Relaxed structures: P-4m2 Ga2AsP(001) [zincblende (100)] on P63/mmc MoSe2(0001)

6 cells of Ga2AsP(001) on 10 of MoSe2(0001), with [1-10] along [1-100]; the film is strained by +3.6% and −0.3% in the plane and −1.4% along its normal. The learned potential PET-MAD placed the film on the substrate, for up to three pairs of terminations. DFT then relaxed up to 6 Å on each side of the interface, with the rest of the substrate held and the rest of the film rigid, and the same atoms of each slab alone.

The interface (24 As, 48 Ga, 40 Mo, 24 P and 80 Se atoms), relaxed in r2SCAN+rVV10:
216
Lattice="0 5.733 0 -16.5498 0 0 0 0 60.48" pbc="T T F"
Se -14.89 0.955 7.345
Se -11.58 0.955 7.345
Se -8.27 0.955 7.345
Se -4.96 0.955 7.345
Se -1.65 0.955 7.345
Se -16.545 3.822 7.345
Se -13.235 3.822 7.345
Se -9.925 3.822 7.345
Se -6.615 3.822 7.345
Se -3.305 3.822 7.345
Mo -16.547 1.91 8.999
Mo -13.237 1.91 8.999
Mo -9.927 1.91 8.999
Mo -6.617 1.91 8.999
Mo -3.307 1.91 8.999
Mo -14.892 4.777 8.999
Mo -11.582 4.777 8.999
Mo -8.272 4.777 8.999
Mo -4.962 4.777 8.999
Mo -1.652 4.777 8.999
Se -14.892 0.954 10.648
Se -11.582 0.954 10.648
Se -8.273 0.954 10.648
Se -4.963 0.954 10.648
Se -1.653 0.954 10.648
Se -16.547 3.821 10.648
Se -13.237 3.821 10.648
Se -9.928 3.821 10.648
Se -6.617 3.821 10.648
Se -3.308 3.821 10.648
Se -13.24 1.911 13.933
Se -9.93 1.911 13.933
Se -6.62 1.911 13.933
Se -3.31 1.911 13.933
Se 0 1.911 13.933
Se -14.895 4.777 13.933
Se -11.585 4.777 13.933
Se -8.275 4.777 13.933
Se -4.965 4.777 13.933
Se -1.655 4.777 13.933
Mo -14.895 0.956 15.593
Mo -11.585 0.956 15.593
Mo -8.275 0.956 15.593
Mo -4.965 0.956 15.593
Mo -1.655 0.956 15.593
Mo -13.24 3.822 15.593
Mo -9.93 3.822 15.593
Mo -6.62 3.822 15.593
Mo -3.31 3.822 15.593
Mo 0 3.822 15.593
Se -13.24 1.911 17.252
Se -9.93 1.911 17.252
Se -6.62 1.911 17.252
Se -3.31 1.911 17.252
Se 0 1.911 17.252
Se -14.895 4.777 17.252
Se -11.585 4.777 17.252
Se -8.275 4.777 17.252
Se -4.965 4.777 17.252
Se -1.655 4.777 17.252
Se -14.895 0.956 20.496
Se -11.585 0.956 20.496
Se -8.275 0.956 20.496
Se -4.965 0.956 20.496
Se -1.655 0.956 20.496
Se -13.24 3.822 20.496
Se -9.93 3.822 20.496
Se -6.62 3.822 20.496
Se -3.31 3.822 20.496
Se 0 3.822 20.496
Mo -13.24 1.911 22.156
Mo -9.93 1.911 22.156
Mo -6.62 1.911 22.156
Mo -3.31 1.911 22.156
Mo 0 1.911 22.156
Mo -14.895 4.777 22.156
Mo -11.585 4.777 22.156
Mo -8.275 4.777 22.156
Mo -4.965 4.777 22.156
Mo -1.655 4.777 22.156
Se -14.895 0.956 23.815
Se -11.585 0.956 23.815
Se -8.275 0.956 23.815
Se -4.965 0.956 23.815
Se -1.655 0.956 23.815
Se -13.24 3.822 23.815
Se -9.93 3.822 23.815
Se -6.62 3.822 23.815
Se -3.31 3.822 23.815
Se 0 3.822 23.815
Se -13.239 1.899 27.038
Se -9.932 1.889 27.043
Se -6.624 1.897 27.039
Se -3.311 1.891 27.038
Se -0.006 1.894 27.038
Se -14.899 4.764 27.045
Se -11.585 4.759 27.039
Se -8.281 4.758 27.049
Se -4.968 4.761 27.038
Se -1.657 4.752 27.044
Mo -11.588 0.934 28.698
Mo -8.275 0.944 28.7
Mo -4.968 0.942 28.693
Mo -1.658 0.932 28.696
Mo -14.898 0.952 28.693
Mo -13.236 3.81 28.694
Mo -9.943 3.793 28.702
Mo -6.616 3.803 28.697
Mo -3.317 3.799 28.697
Mo -0.003 3.795 28.702
Se -14.891 4.777 30.344
Se -8.286 4.751 30.345
Se -13.242 1.905 30.352
Se -9.935 1.879 30.357
Se -6.616 1.902 30.352
Se -3.31 1.887 30.356
Se -0.007 1.885 30.356
Se -1.662 4.745 30.352
Se -11.586 4.758 30.358
Se -4.966 4.772 30.351
Ga -8.563 4.726 33.276
Ga -14.119 4.716 33.381
Ga -3.047 4.726 33.459
As -12.508 0.611 33.663
As -6.972 0.62 33.689
As -1.464 0.642 33.697
As -15.697 3.071 33.701
As -10.169 3.106 33.673
As -4.64 3.079 33.673
Ga -14.09 1.846 35.184
Ga -8.575 1.859 35.17
Ga -3.06 1.857 35.197
Ga -11.329 4.726 35.188
Ga -5.826 4.713 35.194
Ga -0.298 4.724 35.207
P -15.461 0.417 36.534
P -9.95 0.427 36.518
P -4.437 0.415 36.526
P -12.714 3.287 36.519
P -7.205 3.285 36.525
P -1.687 3.293 36.536
Ga -11.333 1.854 37.839
Ga -5.82 1.854 37.84
Ga -0.299 1.853 37.843
Ga -14.087 4.714 37.847
Ga -8.578 4.724 37.842
Ga -3.062 4.724 37.852
As -12.714 0.421 39.261
As -7.198 0.421 39.261
As -1.681 0.421 39.261
As -15.473 3.288 39.261
As -9.956 3.288 39.261
As -4.439 3.288 39.261
Ga -14.093 1.854 40.68
Ga -8.576 1.854 40.68
Ga -3.06 1.854 40.68
Ga -11.335 4.721 40.68
Ga -5.818 4.721 40.68
Ga -0.301 4.721 40.68
P -15.471 0.421 42.003
P -9.954 0.421 42.003
P -4.438 0.421 42.003
P -12.713 3.288 42.003
P -7.196 3.288 42.003
P -1.679 3.288 42.003
Ga -11.334 1.852 43.327
Ga -5.817 1.852 43.327
Ga -0.301 1.852 43.327
Ga -14.092 4.718 43.327
Ga -8.576 4.718 43.327
Ga -3.059 4.718 43.327
As -12.714 0.421 44.745
As -7.198 0.421 44.745
As -1.681 0.421 44.745
As -15.473 3.288 44.745
As -9.956 3.288 44.745
As -4.439 3.288 44.745
Ga -14.093 1.854 46.164
Ga -8.576 1.854 46.164
Ga -3.06 1.854 46.164
Ga -11.335 4.721 46.164
Ga -5.818 4.721 46.164
Ga -0.301 4.721 46.164
P -15.471 0.421 47.487
P -9.954 0.421 47.487
P -4.438 0.421 47.487
P -12.713 3.288 47.487
P -7.196 3.288 47.487
P -1.679 3.288 47.487
Ga -11.334 1.852 48.811
Ga -5.817 1.852 48.811
Ga -0.301 1.852 48.811
Ga -14.092 4.718 48.811
Ga -8.576 4.718 48.811
Ga -3.059 4.718 48.811
As -12.715 0.412 50.212
As -7.199 0.412 50.212
As -1.682 0.412 50.212
As -15.474 3.294 50.212
As -9.957 3.294 50.212
As -4.441 3.294 50.212
Ga -14.095 1.855 51.646
Ga -8.579 1.855 51.646
Ga -3.062 1.855 51.646
Ga -11.333 4.72 51.664
Ga -5.817 4.72 51.664
Ga -0.3 4.72 51.664
P -15.327 0.289 53.064
P -9.81 0.289 53.064
P -4.294 0.289 53.064
P -12.863 3.426 53.063
P -7.346 3.426 53.063
P -1.83 3.426 53.063
Ga -11.344 1.852 53.16
Ga -5.828 1.852 53.16
Ga -0.311 1.852 53.16

The strained slab of P-4m2 Ga2AsP(001) [zincblende (100)] alone (24 As, 48 Ga and 24 P atoms), relaxed in r2SCAN+rVV10:
96
Lattice="0 5.733 0 -16.5498 0 0 0 0 33.6" pbc="T T F"
Ga -14.092 4.708 6.949
Ga -8.574 4.707 6.948
Ga -3.059 4.709 6.947
As -12.499 0.61 7.1
As -6.981 0.609 7.099
As -1.466 0.61 7.098
As -15.685 3.073 7.1
As -10.167 3.072 7.099
As -4.651 3.073 7.098
Ga -14.093 1.841 8.614
Ga -8.575 1.84 8.614
Ga -3.059 1.841 8.613
Ga -11.334 4.706 8.628
Ga -5.817 4.706 8.628
Ga -0.302 4.708 8.628
P -15.467 0.406 9.963
P -9.95 0.406 9.963
P -4.433 0.406 9.963
P -12.718 3.274 9.963
P -7.201 3.273 9.963
P -1.685 3.274 9.962
Ga -11.334 1.839 11.278
Ga -5.818 1.839 11.278
Ga -0.301 1.839 11.278
Ga -14.093 4.706 11.283
Ga -8.576 4.705 11.283
Ga -3.059 4.706 11.283
As -12.713 0.405 12.695
As -7.196 0.405 12.695
As -1.68 0.405 12.695
As -15.471 3.272 12.695
As -9.954 3.272 12.695
As -4.438 3.272 12.695
Ga -14.091 1.837 14.114
Ga -8.575 1.837 14.114
Ga -3.058 1.837 14.114
Ga -11.333 4.704 14.114
Ga -5.817 4.704 14.114
Ga -0.3 4.704 14.114
P -15.47 0.405 15.437
P -9.953 0.405 15.437
P -4.436 0.405 15.437
P -12.711 3.272 15.437
P -7.195 3.272 15.437
P -1.678 3.272 15.437
Ga -11.332 1.835 16.761
Ga -5.816 1.835 16.761
Ga -0.299 1.835 16.761
Ga -14.091 4.702 16.761
Ga -8.574 4.702 16.761
Ga -3.058 4.702 16.761
As -12.713 0.405 18.18
As -7.196 0.405 18.18
As -1.68 0.405 18.18
As -15.471 3.272 18.18
As -9.954 3.272 18.18
As -4.438 3.272 18.18
Ga -14.091 1.837 19.599
Ga -8.575 1.837 19.599
Ga -3.058 1.837 19.599
Ga -11.333 4.704 19.599
Ga -5.817 4.704 19.599
Ga -0.3 4.704 19.599
P -15.47 0.405 20.922
P -9.953 0.405 20.922
P -4.436 0.405 20.922
P -12.711 3.272 20.922
P -7.195 3.272 20.922
P -1.678 3.272 20.922
Ga -11.332 1.835 22.246
Ga -5.816 1.835 22.246
Ga -0.299 1.835 22.246
Ga -14.091 4.702 22.246
Ga -8.574 4.702 22.246
Ga -3.058 4.702 22.246
As -12.714 0.396 23.647
As -7.197 0.396 23.647
As -1.68 0.396 23.647
As -15.472 3.277 23.646
As -9.956 3.277 23.646
As -4.439 3.277 23.646
Ga -14.094 1.838 25.08
Ga -8.577 1.838 25.08
Ga -3.061 1.838 25.08
Ga -11.332 4.704 25.099
Ga -5.815 4.704 25.099
Ga -0.299 4.704 25.099
P -15.326 0.273 26.498
P -9.809 0.273 26.498
P -4.293 0.273 26.498
P -12.862 3.409 26.498
P -7.345 3.409 26.498
P -1.828 3.409 26.498
Ga -11.343 1.836 26.595
Ga -5.826 1.836 26.595
Ga -0.31 1.836 26.595

The interface (24 As, 48 Ga, 40 Mo, 24 P and 80 Se atoms), relaxed in r2SCAN+rVV10:
216
Lattice="0 5.733 0 -16.5498 0 0 0 0 60.48" pbc="T T F"
Se -14.89 0.955 7.368
Se -11.58 0.955 7.368
Se -8.27 0.955 7.368
Se -4.96 0.955 7.368
Se -1.65 0.955 7.368
Se -16.545 3.822 7.368
Se -13.235 3.822 7.368
Se -9.925 3.822 7.368
Se -6.615 3.822 7.368
Se -3.305 3.822 7.368
Mo -16.547 1.91 9.023
Mo -13.237 1.91 9.023
Mo -9.927 1.91 9.023
Mo -6.617 1.91 9.023
Mo -3.307 1.91 9.023
Mo -14.892 4.777 9.023
Mo -11.582 4.777 9.023
Mo -8.272 4.777 9.023
Mo -4.962 4.777 9.023
Mo -1.652 4.777 9.023
Se -14.892 0.954 10.672
Se -11.582 0.954 10.672
Se -8.273 0.954 10.672
Se -4.963 0.954 10.672
Se -1.653 0.954 10.672
Se -16.547 3.821 10.672
Se -13.237 3.821 10.672
Se -9.928 3.821 10.672
Se -6.617 3.821 10.672
Se -3.308 3.821 10.672
Se -13.24 1.911 13.957
Se -9.93 1.911 13.957
Se -6.62 1.911 13.957
Se -3.31 1.911 13.957
Se 0 1.911 13.957
Se -14.895 4.777 13.957
Se -11.585 4.777 13.957
Se -8.275 4.777 13.957
Se -4.965 4.777 13.957
Se -1.655 4.777 13.957
Mo -14.895 0.956 15.616
Mo -11.585 0.956 15.616
Mo -8.275 0.956 15.616
Mo -4.965 0.956 15.616
Mo -1.655 0.956 15.616
Mo -13.24 3.822 15.616
Mo -9.93 3.822 15.616
Mo -6.62 3.822 15.616
Mo -3.31 3.822 15.616
Mo 0 3.822 15.616
Se -13.24 1.911 17.275
Se -9.93 1.911 17.275
Se -6.62 1.911 17.275
Se -3.31 1.911 17.275
Se 0 1.911 17.275
Se -14.895 4.777 17.275
Se -11.585 4.777 17.275
Se -8.275 4.777 17.275
Se -4.965 4.777 17.275
Se -1.655 4.777 17.275
Se -14.895 0.956 20.519
Se -11.585 0.956 20.519
Se -8.275 0.956 20.519
Se -4.965 0.956 20.519
Se -1.655 0.956 20.519
Se -13.24 3.822 20.519
Se -9.93 3.822 20.519
Se -6.62 3.822 20.519
Se -3.31 3.822 20.519
Se 0 3.822 20.519
Mo -13.24 1.911 22.179
Mo -9.93 1.911 22.179
Mo -6.62 1.911 22.179
Mo -3.31 1.911 22.179
Mo 0 1.911 22.179
Mo -14.895 4.777 22.179
Mo -11.585 4.777 22.179
Mo -8.275 4.777 22.179
Mo -4.965 4.777 22.179
Mo -1.655 4.777 22.179
Se -14.895 0.956 23.838
Se -11.585 0.956 23.838
Se -8.275 0.956 23.838
Se -4.965 0.956 23.838
Se -1.655 0.956 23.838
Se -13.24 3.822 23.838
Se -9.93 3.822 23.838
Se -6.62 3.822 23.838
Se -3.31 3.822 23.838
Se 0 3.822 23.838
Se -13.234 1.95 27.065
Se -9.926 1.937 27.069
Se -6.62 1.945 27.064
Se -3.304 1.942 27.066
Se -0.001 1.943 27.068
Se -14.896 4.814 27.075
Se -11.579 4.81 27.063
Se -8.275 4.804 27.077
Se -4.963 4.809 27.066
Se -1.65 4.801 27.072
Mo -14.892 1.006 28.722
Mo -11.582 0.985 28.724
Mo -8.269 0.991 28.728
Mo -4.964 0.994 28.717
Mo -1.653 0.981 28.726
Mo -9.94 3.842 28.727
Mo -6.611 3.848 28.724
Mo -0.001 3.842 28.732
Mo -13.227 3.861 28.72
Mo -3.309 3.851 28.724
Se -9.928 1.929 30.386
Se -6.61 1.947 30.382
Se -3.308 1.939 30.384
Se -0.004 1.932 30.387
Se -13.234 1.959 30.377
Se -14.884 4.827 30.367
Se -11.58 4.811 30.385
Se -8.284 4.795 30.371
Se -4.961 4.826 30.374
Se -1.654 4.795 30.383
Ga -14.37 4.803 33.295
Ga -8.792 4.821 33.27
Ga -3.297 4.814 33.443
P -12.823 0.623 33.634
P -10.335 3.268 33.638
P -7.281 0.658 33.67
P -1.781 0.664 33.669
P -15.881 3.233 33.675
P -4.816 3.233 33.66
Ga -14.336 1.938 35.038
Ga -8.821 1.954 35.037
Ga -11.577 4.813 35.047
Ga -3.303 1.947 35.068
Ga -6.07 4.809 35.067
Ga -0.538 4.818 35.075
As -15.71 0.521 36.495
As -10.206 0.526 36.477
As -4.688 0.516 36.496
As -12.951 3.367 36.476
As -7.446 3.372 36.491
As -1.921 3.378 36.5
Ga -11.578 1.946 37.903
Ga -6.066 1.949 37.907
Ga -0.541 1.945 37.909
Ga -14.33 4.806 37.895
Ga -8.825 4.82 37.893
Ga -3.304 4.814 37.905
P -12.957 0.513 39.225
P -7.441 0.513 39.225
P -1.924 0.513 39.225
P -15.716 3.38 39.225
P -10.199 3.38 39.225
P -4.682 3.38 39.225
Ga -14.337 1.944 40.549
Ga -8.82 1.944 40.549
Ga -3.303 1.944 40.549
Ga -11.579 4.81 40.549
Ga -6.062 4.81 40.549
Ga -0.545 4.81 40.549
As -15.717 0.513 41.967
As -10.2 0.513 41.967
As -4.684 0.513 41.967
As -12.959 3.38 41.967
As -7.442 3.38 41.967
As -1.925 3.38 41.967
Ga -11.579 1.946 43.387
Ga -6.062 1.946 43.387
Ga -0.546 1.946 43.387
Ga -14.337 4.812 43.387
Ga -8.821 4.812 43.387
Ga -3.304 4.812 43.387
P -12.957 0.513 44.71
P -7.441 0.513 44.71
P -1.924 0.513 44.71
P -15.716 3.38 44.71
P -10.199 3.38 44.71
P -4.682 3.38 44.71
Ga -14.337 1.944 46.034
Ga -8.82 1.944 46.034
Ga -3.303 1.944 46.034
Ga -11.579 4.81 46.034
Ga -6.062 4.81 46.034
Ga -0.545 4.81 46.034
As -15.717 0.513 47.452
As -10.2 0.513 47.452
As -4.684 0.513 47.452
As -12.959 3.38 47.452
As -7.442 3.38 47.452
As -1.925 3.38 47.452
Ga -11.579 1.946 48.871
Ga -6.062 1.946 48.871
Ga -0.546 1.946 48.871
Ga -14.337 4.812 48.871
Ga -8.821 4.812 48.871
Ga -3.304 4.812 48.871
P -12.953 0.515 50.186
P -7.436 0.515 50.186
P -1.919 0.515 50.186
P -15.722 3.379 50.184
P -10.206 3.379 50.184
P -4.689 3.379 50.184
Ga -14.338 1.947 51.537
Ga -8.821 1.947 51.537
Ga -3.305 1.947 51.537
Ga -11.579 4.811 51.55
Ga -6.063 4.811 51.55
Ga -0.546 4.811 51.55
As -13.177 3.585 53.05
As -7.66 3.585 53.05
As -2.144 3.585 53.05
As -15.505 0.312 53.05
As -9.988 0.312 53.05
As -4.472 0.312 53.05
Ga -11.588 1.944 53.144
Ga -6.071 1.944 53.144
Ga -0.554 1.944 53.144

The strained slab of P-4m2 Ga2AsP(001) [zincblende (100)] alone (24 As, 48 Ga and 24 P atoms), relaxed in r2SCAN+rVV10:
96
Lattice="0 5.733 0 -16.5498 0 0 0 0 33.6" pbc="T T F"
Ga -14.335 4.812 6.94
Ga -8.818 4.812 6.94
Ga -3.302 4.813 6.941
P -12.81 0.645 7.096
P -7.293 0.645 7.095
P -1.777 0.646 7.097
P -15.861 3.247 7.096
P -10.344 3.246 7.096
P -4.827 3.247 7.096
Ga -14.335 1.946 8.5
Ga -8.818 1.946 8.5
Ga -3.302 1.947 8.501
Ga -11.577 4.812 8.52
Ga -6.061 4.813 8.521
Ga -0.544 4.813 8.52
As -15.717 0.522 9.95
As -10.2 0.522 9.949
As -4.683 0.522 9.95
As -12.953 3.369 9.95
As -7.436 3.369 9.95
As -1.919 3.369 9.95
Ga -11.577 1.945 11.368
Ga -6.06 1.945 11.368
Ga -0.543 1.945 11.368
Ga -14.335 4.811 11.356
Ga -8.818 4.811 11.356
Ga -3.302 4.811 11.356
P -12.955 0.51 12.682
P -7.438 0.51 12.682
P -1.921 0.51 12.682
P -15.713 3.376 12.682
P -10.196 3.376 12.682
P -4.68 3.376 12.682
Ga -14.334 1.94 14.006
Ga -8.818 1.94 14.006
Ga -3.301 1.94 14.006
Ga -11.576 4.806 14.006
Ga -6.059 4.806 14.006
Ga -0.543 4.806 14.006
As -15.714 0.51 15.424
As -10.198 0.51 15.424
As -4.681 0.51 15.424
As -12.956 3.376 15.424
As -7.439 3.376 15.424
As -1.923 3.376 15.424
Ga -11.576 1.942 16.844
Ga -6.06 1.942 16.844
Ga -0.543 1.942 16.844
Ga -14.335 4.809 16.844
Ga -8.818 4.809 16.844
Ga -3.302 4.809 16.844
P -12.955 0.51 18.167
P -7.438 0.51 18.167
P -1.921 0.51 18.167
P -15.713 3.376 18.167
P -10.196 3.376 18.167
P -4.68 3.376 18.167
Ga -14.334 1.94 19.491
Ga -8.818 1.94 19.491
Ga -3.301 1.94 19.491
Ga -11.576 4.806 19.491
Ga -6.059 4.806 19.491
Ga -0.543 4.806 19.491
As -15.714 0.51 20.909
As -10.198 0.51 20.909
As -4.681 0.51 20.909
As -12.956 3.376 20.909
As -7.439 3.376 20.909
As -1.923 3.376 20.909
Ga -11.576 1.942 22.328
Ga -6.06 1.942 22.328
Ga -0.543 1.942 22.328
Ga -14.335 4.809 22.328
Ga -8.818 4.809 22.328
Ga -3.302 4.809 22.328
P -12.95 0.511 23.643
P -7.434 0.511 23.643
P -1.917 0.511 23.643
P -15.72 3.375 23.641
P -10.203 3.375 23.641
P -4.686 3.375 23.641
Ga -14.335 1.944 24.994
Ga -8.819 1.944 24.994
Ga -3.302 1.944 24.994
Ga -11.577 4.807 25.007
Ga -6.06 4.807 25.007
Ga -0.543 4.807 25.007
As -15.502 0.308 26.507
As -9.986 0.308 26.507
As -4.469 0.308 26.507
As -13.174 3.581 26.507
As -7.658 3.581 26.507
As -2.141 3.581 26.507
Ga -11.585 1.941 26.601
Ga -6.069 1.941 26.601
Ga -0.552 1.941 26.601
